Relaxed structures: P63/m Ti3Se4(10-10) on F-43m TiPtGe(110)

2 cells of Ti3Se4(10-10) on 3 of TiPtGe(110), with [0001] along [1-1-2]; the film is strained by +4.3% and +1.9% in the plane and −2.2% along its normal. The learned potential PET-MAD placed the film on the substrate, for up to three pairs of terminations. DFT then relaxed up to 6 Å on each side of the interface, with the rest of the substrate held and the rest of the film rigid, and the same atoms of each slab alone.

The interface (33 Ge, 33 Pt, 32 Se and 57 Ti atoms), relaxed in r2SCAN+rVV10:
155
Lattice="4.1981 5.937 0 -8.3962 5.937 0 0 0 51.2" pbc="T T F"
Ge -4.197 2.986 6.663
Ge 0.001 2.986 6.663
Ge -4.197 8.923 6.663
Pt -2.098 4.435 6.828
Pt 2.1 4.435 6.828
Ti -4.196 5.911 6.755
Ti 0.002 5.911 6.755
Pt -2.098 10.372 6.828
Ti -4.196 11.848 6.755
Pt -0.002 1.472 8.819
Ti -2.098 2.956 8.784
Ge -6.296 5.959 8.823
Ge -2.098 5.959 8.823
Ge 2.1 5.959 8.823
Pt -4.2 7.409 8.819
Pt -0.002 7.409 8.819
Ti -6.296 8.893 8.784
Ti -2.098 8.893 8.784
Ti 0.001 0.004 10.904
Ge -4.198 2.973 10.904
Ge 0 2.973 10.904
Pt -6.299 4.459 10.889
Pt -2.101 4.459 10.889
Pt 2.098 4.459 10.889
Ti -4.197 5.941 10.904
Ti 0.001 5.941 10.904
Ge -4.198 8.91 10.904
Pt 0 1.484 12.988
Ti -2.099 2.969 12.988
Ti 2.099 2.969 12.988
Ge -6.297 5.937 12.988
Ge -2.099 5.937 12.988
Ge 2.099 5.937 12.988
Pt -4.198 7.421 12.988
Pt 0 7.421 12.988
Ti -2.099 8.905 12.988
Ti 0 0 15.087
Ge -4.198 2.969 15.087
Ge 0 2.969 15.087
Pt -6.297 4.453 15.087
Pt -2.099 4.453 15.087
Pt 2.099 4.453 15.087
Ti -4.198 5.937 15.087
Ti 0 5.937 15.087
Ge -4.198 8.905 15.087
Pt 0 1.484 17.186
Ti -2.099 2.969 17.186
Ti 2.099 2.969 17.186
Ge -6.297 5.937 17.186
Ge -2.099 5.937 17.186
Ge 2.099 5.937 17.186
Pt -4.198 7.421 17.186
Pt 0 7.421 17.186
Ti -2.099 8.905 17.186
Ti 0 0 19.285
Ge -4.198 2.969 19.285
Ge 0 2.969 19.285
Pt -6.297 4.453 19.285
Pt -2.099 4.453 19.285
Pt 2.099 4.453 19.285
Ti -4.198 5.937 19.285
Ti 0 5.937 19.285
Ge -4.198 8.905 19.285
Pt 0 1.484 21.384
Ti -2.099 2.969 21.384
Ti 2.099 2.969 21.384
Ge -6.297 5.937 21.384
Ge -2.099 5.937 21.384
Ge 2.099 5.937 21.384
Pt -4.198 7.421 21.384
Pt 0 7.421 21.384
Ti -2.099 8.905 21.384
Ge -0.002 2.989 23.449
Ge -4.196 2.969 23.478
Pt -2.1 4.462 23.482
Pt 2.102 4.461 23.478
Ti -4.205 5.916 23.472
Ti 0.002 5.933 23.468
Ge -4.2 8.905 23.477
Pt -2.103 10.381 23.503
Ti -4.199 11.868 23.47
Pt 0.004 1.499 25.501
Pt -4.207 7.368 25.525
Pt 0.001 7.405 25.545
Ti -2.092 2.98 25.593
Ti 2.076 2.97 25.554
Ge -6.332 5.912 25.619
Ge 2.11 5.947 25.581
Ge -2.093 5.954 25.582
Ti -2.086 8.91 25.622
Pt -2.093 4.461 27.58
Pt 2.103 4.504 27.644
Ti -4.245 5.864 27.644
Ti 0.031 6.018 27.648
Ge -4.271 8.815 27.552
Ti -0.08 0.29 27.721
Ge 0.042 3.02 27.69
Pt -2.183 10.434 27.727
Ge 0.06 8.79 27.757
Ti -6.21 7.887 29.115
Ti -4.216 10.362 29.608
Se -4.303 6.323 30.121
Se -1.998 9.289 30.162
Se 0.309 0.775 30.596
Se 2.204 3.735 30.91
Ti -4.031 8.381 31.567
Ti -6.111 5.39 31.652
Se -4.307 4.096 33.016
Se -2.208 7.088 33.005
Se -5.759 7.337 33.282
Se -3.674 10.325 33.287
Ti 0.04 1.03 33.433
Se -0.452 3.563 33.36
Se 1.679 6.532 33.352
Ti 2.092 3.965 33.458
Ti -2.46 5.029 34.539
Ti -0.367 7.992 34.544
Ti -3.768 8.16 34.74
Ti -5.853 5.19 34.755
Ti 0.08 3.205 35.822
Ti 2.179 6.174 35.822
Se -7.875 6.608 35.91
Se -5.776 9.576 35.91
Se -2.553 2.865 35.975
Se -0.454 5.833 35.975
Se -4.024 6.117 36.285
Se -1.925 9.086 36.285
Ti -2.153 4.806 37.664
Ti -0.054 7.775 37.664
Se -0.149 3.384 38.426
Se 1.95 6.352 38.426
Se -3.983 3.875 39.187
Se -1.884 6.843 39.187
Ti -1.975 2.457 39.953
Ti 0.124 5.425 39.953
Se -0.15 1.163 41.44
Se 1.949 4.132 41.44
Se -4.753 6.644 41.5
Se -2.654 9.613 41.5
Se -1.649 4.451 41.618
Se 0.45 7.42 41.618
Ti -4.286 4.09 41.736
Ti -2.187 7.059 41.736
Ti -6.71 8.027 42.997
Ti -4.611 10.996 42.997
Ti -1.752 2.295 43.093
Ti 0.348 5.264 43.093
Ti -4.262 6.3 43.868
Ti -2.163 9.269 43.868
Se -3.838 3.772 44.243
Se -1.739 6.74 44.243
Se -6.765 5.842 44.495
Se -4.666 8.811 44.495
Se 0.074 3.231 44.594
Se 2.173 6.2 44.594

The strained slab of P63/m Ti3Se4(10-10) alone (32 Se and 24 Ti atoms), relaxed in r2SCAN+rVV10:
56
Lattice="4.1981 5.937 0 -8.3962 5.937 0 0 0 28" pbc="T T F"
Ti -6.001 7.733 6.558
Ti -4.115 10.402 6.557
Se -4.209 6.219 6.845
Se -2.087 9.22 6.844
Se 0.247 0.863 7.553
Se 2.208 3.93 7.751
Ti -6.103 5.354 8.422
Ti -4.076 8.376 8.378
Se -4.308 4.09 9.853
Se -2.219 7.066 9.872
Se -5.756 7.325 10.121
Se -3.647 10.308 10.122
Se -0.43 3.556 10.233
Se 1.682 6.543 10.233
Ti 0.049 1.004 10.285
Ti 2.122 3.991 10.319
Ti -2.472 5.017 11.395
Ti -0.369 7.99 11.395
Ti -5.851 5.176 11.613
Ti -3.767 8.155 11.601
Ti 0.081 3.197 12.686
Ti 2.18 6.166 12.686
Se -2.552 2.857 12.838
Se -0.453 5.825 12.838
Se -7.874 6.6 12.773
Se -5.775 9.568 12.773
Se -4.023 6.109 13.149
Se -1.924 9.078 13.149
Ti -2.152 4.798 14.527
Ti -0.053 7.767 14.527
Se -0.148 3.376 15.289
Se 1.951 6.344 15.289
Se -3.982 3.867 16.05
Se -1.883 6.835 16.05
Ti -1.975 2.449 16.816
Ti 0.124 5.417 16.816
Se -0.15 1.155 18.303
Se 1.95 4.124 18.303
Se -4.752 6.636 18.363
Se -2.653 9.604 18.363
Se -1.649 4.443 18.481
Se 0.45 7.412 18.481
Ti -4.285 4.082 18.599
Ti -2.186 7.051 18.599
Ti -6.709 8.019 19.86
Ti -4.61 10.988 19.86
Ti -1.751 2.287 19.956
Ti 0.348 5.256 19.956
Ti -4.261 6.292 20.732
Ti -2.162 9.261 20.732
Se -3.837 3.764 21.106
Se -1.738 6.732 21.106
Se -6.764 5.834 21.358
Se -4.665 8.803 21.358
Se 0.075 3.223 21.457
Se 2.174 6.192 21.457

The interface (33 Ge, 33 Pt, 32 Se and 57 Ti atoms), relaxed in r2SCAN+rVV10:
155
Lattice="4.1981 5.937 0 -8.3962 5.937 0 0 0 53.76" pbc="T T F"
Ge -4.197 2.986 7.242
Ge 0.001 2.986 7.242
Ge -4.197 8.923 7.242
Ti -4.196 5.911 7.335
Ti 0.002 5.911 7.335
Ti -4.196 11.848 7.335
Pt -2.098 4.435 7.408
Pt 2.1 4.435 7.408
Pt -2.098 10.372 7.408
Pt -0.002 1.472 9.399
Ti -2.098 2.956 9.364
Ge -6.296 5.959 9.403
Ge -2.098 5.959 9.403
Ge 2.1 5.959 9.403
Pt -4.2 7.409 9.399
Pt -0.002 7.409 9.399
Ti -6.296 8.893 9.364
Ti -2.098 8.893 9.364
Ti 0.001 0.004 11.483
Ge -4.198 2.973 11.483
Ge 0 2.973 11.483
Pt -6.299 4.459 11.468
Pt -2.101 4.459 11.468
Pt 2.098 4.459 11.468
Ti -4.197 5.941 11.483
Ti 0.001 5.941 11.483
Ge -4.198 8.91 11.483
Pt 0 1.484 13.567
Ti -2.099 2.969 13.567
Ti 2.099 2.969 13.567
Ge -6.297 5.937 13.567
Ge -2.099 5.937 13.567
Ge 2.099 5.937 13.567
Pt -4.198 7.421 13.567
Pt 0 7.421 13.567
Ti -2.099 8.905 13.567
Ti 0 0 15.666
Ge -4.198 2.969 15.666
Ge 0 2.969 15.666
Pt -6.297 4.453 15.666
Pt -2.099 4.453 15.666
Pt 2.099 4.453 15.666
Ti -4.198 5.937 15.666
Ti 0 5.937 15.666
Ge -4.198 8.905 15.666
Pt 0 1.484 17.765
Ti -2.099 2.969 17.765
Ti 2.099 2.969 17.765
Ge -6.297 5.937 17.765
Ge -2.099 5.937 17.765
Ge 2.099 5.937 17.765
Pt -4.198 7.421 17.765
Pt 0 7.421 17.765
Ti -2.099 8.905 17.765
Ti 0 0 19.864
Ge -4.198 2.969 19.864
Ge 0 2.969 19.864
Pt -6.297 4.453 19.864
Pt -2.099 4.453 19.864
Pt 2.099 4.453 19.864
Ti -4.198 5.937 19.864
Ti 0 5.937 19.864
Ge -4.198 8.905 19.864
Pt 0 1.484 21.963
Ti -2.099 2.969 21.963
Ti 2.099 2.969 21.963
Ge -6.297 5.937 21.963
Ge -2.099 5.937 21.963
Ge 2.099 5.937 21.963
Pt -4.198 7.421 21.963
Pt 0 7.421 21.963
Ti -2.099 8.905 21.963
Pt -2.108 4.45 24.048
Pt -2.094 10.378 24.039
Ti -4.198 11.865 24.043
Ge 0.003 2.976 24.052
Pt 2.1 4.462 24.066
Ti -4.198 5.938 24.06
Ti -0.007 5.934 24.065
Ge -4.201 8.908 24.062
Ge -0.006 8.892 24.069
Pt 0.011 1.469 26.123
Ti -2.121 2.914 26.141
Ge -6.29 5.948 26.08
Ge -2.108 5.915 26.133
Ge 2.084 5.966 26.156
Pt -4.197 7.426 26.163
Pt -0.03 7.383 26.18
Ti -6.284 8.911 26.195
Ti -2.105 8.888 26.171
Pt -2.125 4.34 28.102
Pt -2.086 10.376 28.111
Ti -0.033 0.066 28.208
Ge 0.026 3.055 28.206
Pt 2.082 4.536 28.171
Ti -4.181 5.936 28.208
Ti -0.042 6.038 28.335
Ge -0.008 8.848 28.432
Ge -4.223 8.941 28.403
Se -6.376 6.611 29.567
Se -2.172 6.136 29.924
Ti -4.292 7.375 30.68
Ti -2.218 10.263 30.723
Se -4.083 11.529 32.024
Se -6.109 8.642 32.062
Se -4.618 5.282 32.243
Se -1.6 3.18 32.312
Se 0.536 6.135 32.308
Se -2.528 8.333 32.291
Ti -2.015 5.731 32.489
Ti 0.057 8.661 32.483
Ti 0.407 1.758 33.531
Ti 2.504 4.724 33.593
Ti -2.473 10.485 33.749
Ti -4.533 7.499 33.764
Ti -2.101 3.52 34.801
Ti 0.009 6.501 34.788
Se -2.553 6.077 34.933
Se -0.455 9.048 34.924
Se 0.494 3.91 34.982
Se 2.608 6.889 34.985
Se -6.411 6.589 35.278
Se -4.312 9.557 35.278
Ti 0.114 1.962 36.657
Ti 2.213 4.931 36.657
Se -1.889 3.385 37.419
Se 0.21 6.353 37.419
Se 1.945 2.894 38.179
Se 4.044 5.863 38.179
Ti -0.063 4.312 38.945
Ti 2.036 7.281 38.945
Se -1.93 5.624 40.329
Se 0.169 8.592 40.329
Se -0.463 2.37 40.633
Se 1.636 5.339 40.633
Se -5.784 6.118 40.702
Se -3.685 9.087 40.702
Ti -6.235 8.669 40.827
Ti -4.136 11.637 40.827
Ti -3.756 4.689 41.881
Ti -1.657 7.657 41.881
Ti -0.393 4.543 42.064
Ti 1.706 7.511 42.064
Ti -6.378 6.54 43.02
Ti -4.279 9.509 43.02
Se 1.621 3.113 43.333
Se 3.72 6.081 43.333
Se -3.775 6.926 43.44
Se -1.676 9.895 43.44
Se -2.181 3.579 43.617
Se -0.082 6.547 43.617
Ti -3.864 4.763 45.007
Ti -1.765 7.731 45.007
Se -2.633 6.117 46.608
Se -0.534 9.086 46.608

The strained slab of P63/m Ti3Se4(10-10) alone (32 Se and 24 Ti atoms), relaxed in r2SCAN+rVV10:
56
Lattice="4.1981 5.937 0 -8.3962 5.937 0 0 0 30.72" pbc="T T F"
Se -5.768 6.033 6.624
Se -3.669 9.002 6.624
Ti -4.489 7.356 8.198
Ti -2.39 10.324 8.198
Se -6.179 8.549 9.553
Se -4.08 11.517 9.553
Se -4.587 5.199 9.765
Se -2.488 8.167 9.765
Se -1.605 3.088 9.866
Se 0.494 6.057 9.866
Ti -2.02 5.609 10.169
Ti 0.079 8.577 10.169
Ti 0.383 1.682 11.101
Ti 2.482 4.65 11.101
Ti -4.593 7.43 11.267
Ti -2.494 10.399 11.267
Ti -2.144 3.468 12.34
Ti -0.045 6.437 12.34
Se 0.484 3.835 12.519
Se 2.583 6.804 12.519
Se -2.607 6.023 12.551
Se -0.509 8.991 12.551
Se -6.42 6.499 12.803
Se -4.321 9.467 12.803
Ti 0.105 1.872 14.182
Ti 2.204 4.841 14.182
Se -1.899 3.295 14.944
Se 0.201 6.263 14.944
Se 1.935 2.804 15.705
Se 4.034 5.773 15.705
Ti -0.072 4.222 16.47
Ti 2.027 7.191 16.47
Se -1.94 5.534 17.854
Se 0.159 8.502 17.854
Se -0.472 2.28 18.158
Se 1.627 5.248 18.158
Se -5.793 6.028 18.227
Se -3.694 8.997 18.227
Ti -6.244 8.579 18.352
Ti -4.145 11.547 18.352
Ti -3.765 4.599 19.406
Ti -1.666 7.568 19.406
Ti -0.402 4.453 19.589
Ti 1.697 7.421 19.589
Ti -6.387 6.45 20.545
Ti -4.288 9.419 20.545
Se 1.612 3.023 20.858
Se 3.711 5.991 20.858
Se -3.784 6.836 20.965
Se -1.685 9.805 20.965
Se -2.19 3.489 21.142
Se -0.091 6.457 21.142
Ti -3.873 4.673 22.532
Ti -1.774 7.641 22.532
Se -2.642 6.027 24.133
Se -0.543 8.996 24.133

The interface (33 Ge, 33 Pt, 32 Se and 57 Ti atoms), relaxed in r2SCAN+rVV10:
155
Lattice="4.1981 5.937 0 -8.3962 5.937 0 0 0 51.2" pbc="T T F"
Ge -4.197 2.986 6.559
Ge 0.001 2.986 6.559
Ge -4.197 8.923 6.559
Pt -2.098 4.435 6.725
Pt 2.1 4.435 6.725
Ti -4.196 5.911 6.652
Ti 0.002 5.911 6.652
Pt -2.098 10.372 6.725
Ti -4.196 11.848 6.652
Pt -0.002 1.472 8.716
Ti -2.098 2.956 8.681
Ge -6.296 5.959 8.72
Ge -2.098 5.959 8.72
Ge 2.1 5.959 8.72
Pt -4.2 7.409 8.716
Pt -0.002 7.409 8.716
Ti -6.296 8.893 8.681
Ti -2.098 8.893 8.681
Ti 0.001 0.004 10.8
Ge -4.198 2.973 10.8
Ge 0 2.973 10.8
Pt -6.299 4.459 10.785
Pt -2.101 4.459 10.785
Pt 2.098 4.459 10.785
Ti -4.197 5.941 10.8
Ti 0.001 5.941 10.8
Ge -4.198 8.91 10.8
Pt 0 1.484 12.884
Ti -2.099 2.969 12.884
Ti 2.099 2.969 12.884
Ge -6.297 5.937 12.884
Ge -2.099 5.937 12.884
Ge 2.099 5.937 12.884
Pt -4.198 7.421 12.884
Pt 0 7.421 12.884
Ti -2.099 8.905 12.884
Ti 0 0 14.983
Ge -4.198 2.969 14.983
Ge 0 2.969 14.983
Pt -6.297 4.453 14.983
Pt -2.099 4.453 14.983
Pt 2.099 4.453 14.983
Ti -4.198 5.937 14.983
Ti 0 5.937 14.983
Ge -4.198 8.905 14.983
Pt 0 1.484 17.082
Ti -2.099 2.969 17.082
Ti 2.099 2.969 17.082
Ge -6.297 5.937 17.082
Ge -2.099 5.937 17.082
Ge 2.099 5.937 17.082
Pt -4.198 7.421 17.082
Pt 0 7.421 17.082
Ti -2.099 8.905 17.082
Ti 0 0 19.181
Ge -4.198 2.969 19.181
Ge 0 2.969 19.181
Pt -6.297 4.453 19.181
Pt -2.099 4.453 19.181
Pt 2.099 4.453 19.181
Ti -4.198 5.937 19.181
Ti 0 5.937 19.181
Ge -4.198 8.905 19.181
Pt 0 1.484 21.28
Ti -2.099 2.969 21.28
Ti 2.099 2.969 21.28
Ge -6.297 5.937 21.28
Ge -2.099 5.937 21.28
Ge 2.099 5.937 21.28
Pt -4.198 7.421 21.28
Pt 0 7.421 21.28
Ti -2.099 8.905 21.28
Ge -4.192 2.985 23.341
Ti -0.002 0.012 23.4
Ge 0.006 2.969 23.38
Pt -6.3 4.466 23.367
Pt -2.095 4.458 23.373
Pt 2.11 4.457 23.4
Ti -4.195 5.929 23.37
Ti 0.008 5.917 23.352
Ge -4.2 8.912 23.368
Pt 0.025 7.411 25.375
Ti -2.07 8.88 25.426
Pt 0.024 1.488 25.5
Ti -2.095 2.982 25.473
Ti 2.091 3.014 25.52
Ge -6.298 5.937 25.468
Ge -2.076 5.976 25.453
Ge 2.111 5.962 25.519
Pt -4.212 7.401 25.451
Ge -4.22 9.06 27.303
Ge -4.159 2.945 27.47
Ge 0.04 3.161 27.457
Pt -2.076 4.551 27.471
Ti -4.205 5.877 27.547
Pt -2.111 10.389 27.485
Ti -0.011 6.166 27.648
Pt 2.163 4.655 27.678
Ti -8.283 6.092 27.683
Se -4.291 7.012 29.802
Se 0.481 1.194 29.979
Ti 0.033 3.824 29.997
Se -2.196 9.961 30.003
Se 2.604 4.243 30.146
Se -2.553 3.365 30.25
Se -0.471 6.404 30.153
Ti 2.092 6.726 30.387
Ti -4.537 4.946 31.443
Ti -2.498 7.839 31.426
Ti -5.864 7.967 31.527
Ti -3.799 11.017 31.663
Se 0.478 3.504 32.599
Ti 0.072 6.066 32.601
Ti -2.015 3.092 32.688
Se -2.521 5.687 32.846
Se 2.605 6.48 32.827
Se -0.466 8.667 32.828
Se -6.132 6.01 33.148
Se -4.071 8.939 33.122
Ti -4.26 4.675 34.502
Ti -2.161 7.644 34.502
Se -2.256 3.253 35.265
Se -0.157 6.221 35.265
Se -3.991 6.712 36.025
Se -1.892 9.681 36.025
Ti -1.983 5.294 36.791
Ti 0.116 8.263 36.791
Se -0.116 3.983 38.175
Se 1.983 6.951 38.175
Se -3.683 4.268 38.478
Se -6.757 6.457 38.548
Se -1.584 7.236 38.478
Se -4.658 9.425 38.548
Ti -4.217 6.897 38.634
Ti -2.118 9.865 38.634
Ti -0.408 1.975 39.72
Ti 1.691 4.943 39.72
Ti -1.639 5.056 39.939
Ti 0.46 8.024 39.939
Ti -6.221 6.081 40.992
Ti -4.122 9.049 40.992
Se -3.684 6.509 41.095
Se -1.585 9.478 41.095
Se 1.64 2.748 41.16
Se 3.739 5.716 41.16
Se -1.921 3.032 41.471
Se 0.178 6.001 41.471
Ti -0.074 1.729 42.899
Ti 2.026 4.698 42.899
Se -6.389 6.201 43.655
Se -4.29 9.169 43.655
Se 0.094 3.836 44.441
Se 2.194 6.805 44.441
Ti -6.387 8.426 44.711
Ti -4.288 11.395 44.711

The strained slab of P63/m Ti3Se4(10-10) alone (32 Se and 24 Ti atoms), relaxed in r2SCAN+rVV10:
56
Lattice="4.1981 5.937 0 -8.3962 5.937 0 0 0 28" pbc="T T F"
Se 0.533 1.331 6.637
Se 2.631 4.3 6.637
Se -4.231 6.925 6.604
Se -2.131 9.894 6.604
Se -2.411 3.413 6.916
Se -0.312 6.381 6.916
Ti 0.153 3.825 7.211
Ti 2.252 6.795 7.211
Ti -4.453 4.856 8.072
Ti -2.354 7.824 8.072
Ti -5.867 8.083 8.198
Ti -3.768 11.051 8.198
Ti -1.976 3.099 9.409
Ti 0.127 6.075 9.41
Se 0.614 3.498 9.597
Se -2.487 5.692 9.561
Se 2.716 6.465 9.597
Se -0.389 8.662 9.561
Se -6.087 6.012 9.724
Se -3.987 8.98 9.724
Ti -4.26 4.72 11.215
Ti -2.161 7.689 11.215
Se -2.257 3.298 11.978
Se -0.158 6.266 11.978
Se -3.992 6.757 12.738
Se -1.892 9.726 12.738
Ti -1.984 5.339 13.504
Ti 0.115 8.308 13.504
Se -0.117 4.028 14.888
Se 1.982 6.996 14.888
Se -3.683 4.313 15.191
Se -1.584 7.281 15.191
Se -6.758 6.502 15.26
Ti -4.218 6.942 15.347
Se -4.659 9.47 15.26
Ti -2.119 9.91 15.347
Ti -0.408 2.02 16.433
Ti 1.691 4.988 16.433
Ti -1.639 5.101 16.652
Ti 0.46 8.069 16.652
Ti -6.221 6.126 17.704
Ti -4.122 9.094 17.704
Se -3.684 6.554 17.808
Se -1.585 9.523 17.808
Se 1.64 2.793 17.873
Se 3.739 5.761 17.873
Se -1.922 3.077 18.184
Se 0.177 6.046 18.184
Ti -0.074 1.774 19.611
Ti 2.025 4.743 19.611
Se -6.39 6.246 20.368
Se -4.291 9.214 20.368
Se 0.094 3.881 21.154
Se 2.193 6.85 21.154
Ti -6.388 8.471 21.424
Ti -4.289 11.44 21.424
